Relaxed structures from a DFT study of O on N's site at the threading mixed (a+c) dislocation in GaN (P63mc)

They can include metastable forms and reference structures, such as a clean host or a free molecule. Learned potentials proposed many of the starting structures, and made any amorphous part.

The defect in the dipole's cell (Ga336N335O, charge +1), relaxed in r2SCAN:
672
Lattice="19.2073 -19.3712 2.4399 18.9034 19.3712 -3.2153 0 0 10.3674" pbc="T T T"
N 16.953 11.997 -1.867
N 21.709 9.216 -1.774
N 20.169 11.986 -1.758
N 23.336 11.996 -1.795
N 15.477 14.848 -1.811
N 18.727 14.77 -1.66
Ga 13.677 10.165 -1.551
N 21.921 14.763 -1.639
Ga 28.039 7.461 -1.507
Ga 26.447 10.169 -1.372
N 20.629 17.536 -1.435
N 17.451 17.573 -1.446
Ga 16.891 10.119 -1.275
Ga 15.338 12.949 -1.318
Ga 24.907 7.433 -1.194
Ga 23.295 10.163 -1.179
Ga 24.936 12.918 -1.188
Ga 26.629 4.731 -1.116
Ga 18.545 7.351 -1.139
Ga 21.753 7.391 -1.081
Ga 20.112 10.135 -1.148
Ga 18.572 12.9 -1.13
Ga 21.773 12.909 -1.091
Ga 17.155 15.699 -1.002
Ga 20.334 4.614 -0.908
Ga 23.511 4.652 -0.931
Ga 20.36 15.672 -0.941
Ga 28.594 2.099 -0.787
Ga 25.459 1.915 -0.679
Ga 19.085 18.451 -0.717
Ga 35.343 0.972 -0.634
Ga 32.216 1.259 -0.619
Ga 19.142 1.822 -0.619
Ga 22.302 1.866 -0.623
Ga 30.316 -0.504 -0.478
N 32.543 4.775 -0.393
Ga 21.06 -0.929 -0.29
Ga 24.221 -0.891 -0.314
Ga 27.363 -0.811 -0.33
N 7.079 4.641 -0.282
Ga 12.851 0.537 -0.129
Ga 34.171 3.781 -0.126
N 10.354 4.575 -0.113
N 8.862 7.397 -0.063
Ga 26.215 -3.636 0.028
Ga 9.883 0.841 0.028
Ga 3.569 0.919 0.047
Ga 6.733 0.912 0.036
N 31.312 -4.39 0.125
N 10.524 10.209 0.1
Ga 29.491 -3.561 0.249
O 29.618 4.837 0.231
N 12.119 7.324 0.22
Ga 16.794 -3.801 0.316
Ga 5.444 3.695 0.26
Ga 8.654 3.664 0.329
N 13.72 4.407 0.405
N 27.984 7.458 0.434
N 13.722 10.181 0.422
Ga 7.211 6.469 0.452
Ga 11.927 3.574 0.557
Ga 10.428 6.413 0.64
N 15.329 7.284 0.592
N 26.407 10.179 0.572
Ga 31.275 -6.292 0.729
N 12.204 -4.771 0.722
Ga 31.227 3.996 0.687
N 16.916 10.124 0.69
N 15.374 12.971 0.65
Ga 15.4 -6.586 0.831
N 26.617 4.699 0.833
N 18.565 7.331 0.825
N 24.895 7.417 0.753
N 20.114 10.136 0.809
N 23.277 10.167 0.772
N 18.572 12.918 0.83
N 24.894 12.944 0.761
N 10.643 -7.436 0.881
N 17.13 4.503 0.93
Ga 29.615 6.655 0.901
N 21.76 7.376 0.873
Ga 12.081 9.205 0.867
N 21.749 12.928 0.862
N 33.477 -1.647 0.998
N 23.526 4.627 1.022
Ga 13.673 6.288 1.019
N 17.133 15.728 0.959
N 20.323 15.704 1.016
N 20.365 4.581 1.052
Ga 28.017 9.28 1.06
Ga 13.696 12.054 1.074
N 7.55 -7.386 1.233
Ga 13.847 -4.059 1.183
Ga 33.126 -3.535 1.245
N 28.658 2.025 1.168
Ga 15.276 9.174 1.19
N 19.042 18.493 1.237
Ga 12.277 -6.58 1.331
N 9.225 -4.666 1.263
N 35.354 1.031 1.325
N 32.225 1.371 1.321
N 19.173 1.778 1.34
N 22.34 1.835 1.335
N 25.506 1.885 1.283
Ga 26.498 6.546 1.334
Ga 24.875 9.255 1.344
Ga 16.933 11.982 1.35
N 30.292 -0.515 1.449
N 16.015 1.633 1.353
Ga 16.95 6.399 1.406
Ga 18.508 9.2 1.405
Ga 23.338 11.995 1.439
Ga 15.453 14.798 1.4
Ga 10.694 -9.234 1.497
N 6.158 -4.607 1.491
Ga 28.07 3.753 1.528
Ga 23.365 6.486 1.528
Ga 21.713 9.229 1.457
Ga 20.156 11.978 1.468
N 11.201 -1.985 1.56
N 24.251 -0.921 1.641
N 27.38 -0.855 1.621
Ga 15.605 3.507 1.587
Ga 20.186 6.452 1.553
Ga 18.704 14.745 1.561
Ga 21.902 14.748 1.59
N 8.057 -1.85 1.679
N 14.764 -1.371 1.703
N 17.907 -1.061 1.724
N 21.087 -0.966 1.667
Ga 35.145 -0.856 1.74
Ga 18.809 3.651 1.748
Ga 25.114 3.738 1.7
Ga 9.163 -6.501 1.776
Ga 10.83 -3.822 1.845
N 4.895 -1.832 1.755
N 12.835 0.568 1.801
Ga 21.992 3.698 1.777
N 34.125 3.873 1.808
Ga 17.432 17.533 1.778
Ga 20.603 17.512 1.792
N 23.037 -3.711 1.948
Ga 32.115 -0.579 1.884
N 19.877 -3.752 2.022
N 26.245 -3.673 1.989
N 3.593 0.943 2.002
N 6.757 0.939 1.99
N 9.898 0.882 1.98
Ga 27.145 1.01 2.007
Ga 30.356 1.458 2.045
N 23.068 -14.725 2.12
Ga 7.765 -3.707 2.129
Ga 17.672 0.826 2.106
Ga 20.808 0.908 2.083
Ga 23.969 0.949 2.057
Ga 33.858 2.014 2.126
N 19.896 -14.721 2.187
N 21.625 -6.488 2.189
N 24.819 -6.459 2.173
Ga 4.629 -3.69 2.25
N 29.51 -3.553 2.192
Ga 14.656 0.574 2.248
N 5.468 3.72 2.218
N 21.629 -11.98 2.268
N 24.828 -11.968 2.251
N 23.27 -9.225 2.26
N 26.488 -9.196 2.32
N 28.059 -6.396 2.326
N 16.772 -3.887 2.253
N 8.685 3.699 2.292
N 16.775 -14.655 2.378
N 18.472 -11.969 2.428
N 20.093 -9.248 2.358
N 18.474 -6.541 2.371
Ga 19.557 -1.887 2.441
Ga 22.719 -1.841 2.388
Ga 25.881 -1.797 2.387
Ga 29.052 -1.669 2.366
Ga 12.877 -1.398 2.403
Ga 9.705 -1.003 2.382
Ga 6.52 -0.93 2.447
N 7.233 6.489 2.413
Ga 19.61 -18.452 2.52
Ga 16.393 -2.039 2.532
Ga 3.347 -0.923 2.484
N 11.961 3.596 2.515
N 31.017 3.796 2.489
N 16.935 -9.261 2.617
N 10.464 6.431 2.606
Ga 21.476 -15.684 2.72
N 15.326 -11.944 2.749
N 31.342 -6.291 2.707
Ga 21.494 -4.624 2.691
Ga 24.671 -4.586 2.67
Ga 11.564 1.699 2.712
Ga 2.047 1.847 2.729
Ga 8.386 1.818 2.722
Ga 5.214 1.85 2.707
Ga 18.337 -15.676 2.833
Ga 23.239 -7.372 2.844
N 15.34 -6.565 2.769
Ga 27.93 -4.497 2.799
N 29.539 6.529 2.815
N 12.117 9.199 2.84
Ga 20.064 -12.919 2.938
Ga 23.224 -12.908 2.85
Ga 21.698 -10.154 2.937
Ga 24.876 -10.126 2.911
Ga 20.09 -7.411 2.95
Ga 26.444 -7.327 2.901
Ga 18.39 -4.686 2.858
Ga 7.1 4.614 2.939
Ga 32.656 4.687 2.86
Ga 28.085 -10.113 3.036
N 13.786 -9.245 3.009
N 13.729 -3.786 3.002
N 13.735 6.298 2.997
N 27.969 9.24 3.001
N 13.717 12.068 3.047
Ga 18.554 -10.163 3.116
Ga 29.679 -7.273 3.141
Ga 10.36 4.532 3.099
Ga 16.941 -12.884 3.174
N 12.202 -11.906 3.201
Ga 16.97 -7.442 3.233
N 33.118 -3.527 3.201
Ga 8.851 7.38 3.153
N 15.306 9.172 3.162
N 12.214 -6.532 3.271
Ga 15.319 -4.724 3.327
N 26.444 6.488 3.274
N 24.849 9.234 3.29
Ga 10.489 10.194 3.312
N 16.953 11.996 3.317
Ga 15.415 -10.146 3.445
N 10.637 -9.213 3.439
Ga 31.37 -4.431 3.365
N 28.075 3.738 3.417
N 16.978 6.379 3.372
Ga 12.079 7.299 3.43
N 18.523 9.196 3.366
N 21.709 9.216 3.41
N 20.169 11.985 3.425
N 23.336 11.996 3.389
N 15.478 14.845 3.372
N 15.54 3.518 3.525
Ga 29.679 4.75 3.526
N 20.178 6.427 3.509
N 23.335 6.449 3.478
N 18.727 14.769 3.523
N 21.921 14.763 3.545
Ga 13.832 -12.809 3.599
N 25.064 3.684 3.646
Ga 13.757 4.418 3.641
Ga 13.677 10.164 3.633
Ga 13.841 -7.445 3.668
N 9.104 -6.466 3.719
N 35.106 -0.814 3.691
N 18.768 3.619 3.706
N 21.945 3.655 3.73
Ga 28.034 7.456 3.686
N 20.63 17.535 3.749
N 17.453 17.571 3.738
N 10.736 -3.742 3.781
N 32.083 -0.56 3.819
Ga 15.294 7.29 3.803
Ga 26.447 10.167 3.813
Ga 12.27 -10.101 3.869
Ga 16.891 10.119 3.909
Ga 15.338 12.948 3.866
Ga 12.351 -4.728 3.968
N 20.756 0.859 4.037
N 23.91 0.897 4.012
N 27.088 0.972 3.963
N 30.296 1.376 3.982
Ga 18.543 7.351 4.045
Ga 24.903 7.433 3.992
Ga 20.111 10.135 4.036
Ga 23.295 10.163 4.005
Ga 24.936 12.918 3.996
Ga 10.709 -7.415 4.125
N 7.7 -3.661 4.075
N 17.624 0.786 4.055
N 33.844 2.093 4.071
Ga 17.081 4.554 4.142
Ga 26.591 4.731 4.1
Ga 21.751 7.392 4.103
Ga 18.573 12.899 4.054
Ga 21.773 12.909 4.093
N 4.579 -3.653 4.201
Ga 33.466 -1.729 4.216
N 14.619 0.545 4.181
Ga 17.156 15.698 4.182
Ga 20.36 15.672 4.243
N 22.669 -1.892 4.343
N 25.835 -1.849 4.341
N 28.979 -1.75 4.319
N 12.826 -1.329 4.339
N 9.647 -0.953 4.341
Ga 20.329 4.614 4.277
Ga 23.498 4.651 4.259
N 19.508 -1.941 4.396
N 3.296 -0.883 4.438
N 6.462 -0.885 4.402
Ga 28.588 2.07 4.431
N 19.629 -18.42 4.476
Ga 7.575 -7.384 4.474
Ga 9.254 -4.69 4.506
N 16.391 -2.117 4.483
Ga 25.455 1.911 4.507
Ga 19.086 18.45 4.467
N 21.445 -4.664 4.643
N 24.644 -4.619 4.63
Ga 35.343 0.972 4.55
Ga 32.216 1.258 4.576
Ga 15.988 1.709 4.575
Ga 19.141 1.821 4.564
Ga 22.299 1.864 4.561
N 21.491 -15.66 4.673
Ga 6.152 -4.621 4.727
Ga 30.318 -0.509 4.705
N 11.502 1.782 4.671
N 1.997 1.888 4.682
N 5.168 1.89 4.662
N 8.346 1.865 4.679
N 18.335 -15.641 4.782
N 23.232 -12.891 4.805
N 23.22 -7.387 4.799
N 18.315 -4.743 4.803
N 27.922 -4.545 4.769
Ga 11.149 -2.072 4.793
N 32.558 4.77 4.793
N 20.054 -12.902 4.887
N 21.683 -10.151 4.887
N 24.881 -10.122 4.869
N 20.046 -7.431 4.897
N 26.449 -7.342 4.865
Ga 8.026 -1.883 4.905
Ga 14.736 -1.287 4.94
Ga 17.885 -0.999 4.946
Ga 21.059 -0.93 4.894
Ga 24.22 -0.893 4.871
Ga 27.361 -0.819 4.862
N 7.08 4.641 4.901
N 28.11 -10.112 5.002
Ga 4.867 -1.854 4.983
N 16.907 -12.861 5.115
N 18.517 -10.163 5.061
N 29.716 -7.287 5.115
Ga 12.851 0.537 5.055
Ga 34.175 3.784 5.054
N 10.354 4.575 5.071
N 8.862 7.397 5.12
Ga 18.098 -17.506 5.239
N 16.9 -7.473 5.176
Ga 23.011 -3.681 5.175
Ga 26.214 -3.639 5.212
Ga 9.883 0.84 5.212
Ga 3.569 0.919 5.23
Ga 6.733 0.912 5.219
Ga 23.106 -14.752 5.349
N 15.202 -4.815 5.265
N 31.312 -4.391 5.31
Ga 19.863 -3.713 5.254
N 10.524 10.209 5.283
Ga 19.952 -14.756 5.421
N 15.356 -10.163 5.386
Ga 21.624 -6.463 5.421
Ga 24.801 -6.434 5.399
Ga 29.491 -3.562 5.434
Ga 5.445 3.695 5.444
N 12.119 7.324 5.404
N 13.759 -12.844 5.534
Ga 21.662 -11.991 5.5
Ga 24.839 -11.978 5.476
Ga 23.277 -9.216 5.49
Ga 26.475 -9.192 5.542
Ga 28.023 -6.381 5.544
Ga 16.793 -3.802 5.5
Ga 8.655 3.664 5.513
N 29.558 4.796 5.466
Ga 16.853 -14.706 5.619
Ga 20.121 -9.239 5.594
N 13.764 -7.483 5.608
Ga 18.496 -6.512 5.612
N 13.72 4.407 5.589
Ga 7.211 6.469 5.636
N 27.983 7.468 5.625
N 13.722 10.181 5.606
Ga 18.528 -11.987 5.668
Ga 11.927 3.574 5.741
N 12.2 -10.142 5.807
Ga 10.428 6.413 5.823
N 15.329 7.284 5.776
N 26.406 10.182 5.757
N 15.374 12.971 5.834
Ga 16.986 -9.267 5.858
Ga 31.275 -6.293 5.913
N 12.203 -4.773 5.906
Ga 31.194 4.052 5.882
N 24.89 7.42 5.937
N 16.916 10.124 5.874
N 24.894 12.946 5.945
Ga 15.404 -11.972 5.992
Ga 15.398 -6.588 6.015
N 26.59 4.695 6.034
N 18.565 7.331 6.009
N 20.114 10.136 5.993
N 23.276 10.168 5.955
N 18.572 12.918 6.014
N 21.748 12.929 6.046
N 10.642 -7.439 6.064
N 17.129 4.503 6.113
Ga 29.611 6.61 6.067
N 21.759 7.376 6.057
Ga 12.081 9.205 6.051
N 17.133 15.728 6.143
N 33.479 -1.653 6.18
N 20.363 4.581 6.237
N 23.522 4.624 6.21
Ga 13.673 6.288 6.202
Ga 28.018 9.281 6.244
N 20.323 15.705 6.199
Ga 13.845 -9.269 6.253
Ga 13.695 12.054 6.257
Ga 12.276 -11.931 6.446
N 7.55 -7.388 6.416
N 9.225 -4.667 6.446
Ga 13.846 -4.061 6.366
Ga 33.127 -3.537 6.428
N 28.641 2.014 6.375
Ga 15.276 9.174 6.373
N 19.041 18.494 6.421
Ga 12.276 -6.582 6.515
N 35.358 1.028 6.509
N 32.235 1.346 6.511
N 16.014 1.634 6.537
N 19.172 1.778 6.524
N 22.336 1.834 6.518
N 25.497 1.878 6.465
Ga 26.496 6.544 6.513
Ga 24.874 9.256 6.528
Ga 16.933 11.982 6.534
N 30.294 -0.522 6.631
Ga 28.185 3.838 6.607
Ga 16.95 6.399 6.59
Ga 18.507 9.2 6.588
Ga 21.713 9.228 6.64
Ga 23.337 11.996 6.623
Ga 15.452 14.798 6.584
Ga 10.691 -9.236 6.682
N 6.159 -4.608 6.675
N 11.202 -1.986 6.743
Ga 20.185 6.451 6.736
Ga 23.365 6.484 6.711
Ga 20.155 11.979 6.651
Ga 18.704 14.745 6.745
N 24.247 -0.924 6.826
N 27.376 -0.852 6.81
Ga 15.605 3.507 6.771
Ga 21.902 14.748 6.774
N 8.057 -1.85 6.863
N 4.895 -1.833 6.939
N 14.764 -1.37 6.886
N 17.906 -1.061 6.908
N 21.086 -0.967 6.851
Ga 35.145 -0.858 6.922
Ga 18.808 3.65 6.932
Ga 25.125 3.733 6.885
Ga 9.162 -6.502 6.96
Ga 10.83 -3.823 7.029
N 12.835 0.568 6.985
Ga 21.991 3.697 6.961
N 34.15 3.866 6.988
Ga 17.431 17.533 6.962
Ga 20.602 17.513 6.976
N 23.036 -3.713 7.132
Ga 32.117 -0.584 7.069
N 18.046 -17.457 7.192
N 19.877 -3.753 7.205
N 26.244 -3.674 7.174
N 3.594 0.942 7.185
N 6.758 0.939 7.174
N 9.898 0.881 7.163
Ga 23.966 0.947 7.239
Ga 27.146 1.026 7.188
Ga 30.357 1.458 7.22
N 23.069 -14.725 7.304
Ga 7.765 -3.708 7.313
Ga 17.671 0.826 7.289
Ga 20.806 0.907 7.267
Ga 33.858 2.012 7.306
N 19.899 -14.721 7.37
N 24.828 -11.968 7.434
N 23.27 -9.225 7.444
N 21.625 -6.489 7.373
N 24.819 -6.459 7.357
N 16.772 -3.886 7.437
Ga 4.629 -3.691 7.433
N 29.509 -3.554 7.377
Ga 14.656 0.574 7.432
N 5.47 3.72 7.402
N 21.63 -11.981 7.451
N 20.093 -9.248 7.541
N 26.488 -9.197 7.504
N 28.059 -6.397 7.51
Ga 29.049 -1.668 7.548
N 8.686 3.699 7.475
N 16.782 -14.656 7.561
N 18.474 -11.969 7.612
N 18.474 -6.541 7.555
Ga 19.556 -1.887 7.625
Ga 22.718 -1.843 7.572
Ga 25.88 -1.796 7.569
Ga 12.878 -1.399 7.586
Ga 9.705 -1.003 7.565
Ga 6.521 -0.93 7.63
N 7.233 6.489 7.596
Ga 19.611 -18.453 7.704
Ga 16.393 -2.039 7.716
Ga 3.348 -0.924 7.668
N 11.961 3.596 7.699
N 31.093 3.754 7.704
N 16.936 -9.26 7.8
N 10.464 6.431 7.79
Ga 21.478 -15.684 7.903
N 15.331 -11.941 7.933
N 31.342 -6.29 7.89
Ga 21.494 -4.624 7.874
Ga 24.67 -4.586 7.853
Ga 11.564 1.699 7.896
Ga 2.048 1.846 7.912
Ga 8.386 1.818 7.906
Ga 5.214 1.85 7.891
Ga 18.34 -15.676 8.015
Ga 23.224 -12.908 8.034
Ga 23.239 -7.372 8.028
N 15.34 -6.564 7.953
Ga 18.39 -4.686 8.041
Ga 27.929 -4.497 7.982
Ga 32.698 4.686 8.033
N 29.554 6.553 8.015
N 12.117 9.199 8.023
Ga 20.065 -12.919 8.121
Ga 21.699 -10.154 8.12
Ga 24.876 -10.126 8.094
Ga 20.09 -7.411 8.134
Ga 26.444 -7.328 8.085
Ga 7.101 4.614 8.123
Ga 28.085 -10.113 8.22
N 13.786 -9.243 8.193
N 13.728 -3.785 8.185
N 13.735 6.298 8.18
N 27.971 9.246 8.186
N 13.717 12.069 8.231
Ga 18.555 -10.162 8.299
Ga 29.679 -7.273 8.325
Ga 10.36 4.532 8.283
Ga 8.851 7.38 8.337
N 15.307 9.173 8.345
Ga 16.942 -12.885 8.357
N 12.201 -11.898 8.382
Ga 16.969 -7.441 8.417
N 33.117 -3.527 8.385
N 12.214 -6.53 8.454
Ga 15.319 -4.723 8.51
Ga 31.368 -4.429 8.548
N 26.449 6.495 8.455
N 24.85 9.235 8.474
Ga 10.489 10.194 8.495
Ga 15.415 -10.144 8.628
N 10.636 -9.209 8.623
N 28.143 3.782 8.576
Ga 29.744 4.762 8.617
N 16.979 6.379 8.556
Ga 12.079 7.299 8.614
N 18.523 9.196 8.55
N 15.541 3.518 8.709
N 20.18 6.427 8.693
N 23.339 6.45 8.662
Ga 13.831 -12.808 8.771
N 25.087 3.689 8.834
Ga 13.758 4.418 8.825
Ga 13.841 -7.444 8.851
N 9.104 -6.465 8.903
N 35.105 -0.814 8.875
N 18.771 3.62 8.89
N 21.953 3.657 8.915
N 10.735 -3.741 8.964
N 32.081 -0.563 9.006
Ga 15.294 7.29 8.986
Ga 12.268 -10.103 9.05
N 27.094 0.988 9.148
Ga 12.351 -4.727 9.152
N 17.625 0.786 9.239
N 20.757 0.86 9.221
N 23.913 0.9 9.197
N 30.299 1.378 9.165
Ga 10.708 -7.413 9.308
N 7.699 -3.66 9.259
N 33.845 2.094 9.254
Ga 17.083 4.555 9.326
N 4.578 -3.653 9.385
Ga 33.465 -1.73 9.4
N 14.62 0.546 9.365
N 22.671 -1.891 9.527
N 25.838 -1.844 9.525
N 28.979 -1.747 9.502
N 12.826 -1.329 9.523
N 9.646 -0.953 9.525
N 19.508 -1.94 9.58
N 3.296 -0.882 9.622
N 6.462 -0.885 9.586
N 19.631 -18.421 9.659
Ga 7.574 -7.382 9.657
Ga 9.254 -4.689 9.69
N 16.392 -2.116 9.667
N 21.446 -4.663 9.827
N 24.645 -4.618 9.813
Ga 15.989 1.71 9.759
N 5.168 1.891 9.846
N 21.494 -15.661 9.857
Ga 6.151 -4.621 9.91
N 11.502 1.782 9.854
N 1.996 1.888 9.866
N 8.346 1.865 9.862
N 18.344 -15.643 9.965
N 23.233 -12.891 9.988
N 23.221 -7.386 9.983
N 26.449 -7.341 10.049
N 18.315 -4.742 9.986
N 27.922 -4.544 9.953
Ga 11.149 -2.071 9.976
N 20.056 -12.902 10.071
N 21.684 -10.151 10.071
N 24.882 -10.122 10.052
N 20.046 -7.43 10.081
Ga 8.026 -1.882 10.089
Ga 14.736 -1.286 10.123
Ga 17.885 -0.999 10.13
N 18.518 -10.162 10.244
N 28.11 -10.112 10.186
Ga 4.867 -1.853 10.167
N 16.911 -12.862 10.298
N 29.716 -7.287 10.298
Ga 18.099 -17.507 10.421
N 16.901 -7.472 10.359
N 15.202 -4.813 10.448
Ga 19.863 -3.713 10.438
Ga 23.012 -3.68 10.359
Ga 23.108 -14.752 10.533
Ga 19.957 -14.756 10.605
N 15.358 -10.161 10.57
Ga 21.625 -6.463 10.605
Ga 24.802 -6.433 10.583
N 13.766 -12.844 10.712
Ga 21.663 -11.991 10.684
Ga 24.84 -11.978 10.66
Ga 23.277 -9.216 10.674
Ga 26.475 -9.192 10.726
Ga 28.023 -6.38 10.728
Ga 16.867 -14.707 10.801
Ga 20.122 -9.238 10.778
N 13.766 -7.479 10.791
Ga 18.497 -6.511 10.796
Ga 18.531 -11.986 10.851
N 12.206 -10.135 10.991
Ga 16.988 -9.266 11.042
Ga 15.408 -11.971 11.172
Ga 13.849 -9.265 11.435
Ga 12.289 -11.922 11.623
N 18.045 -17.456 12.375
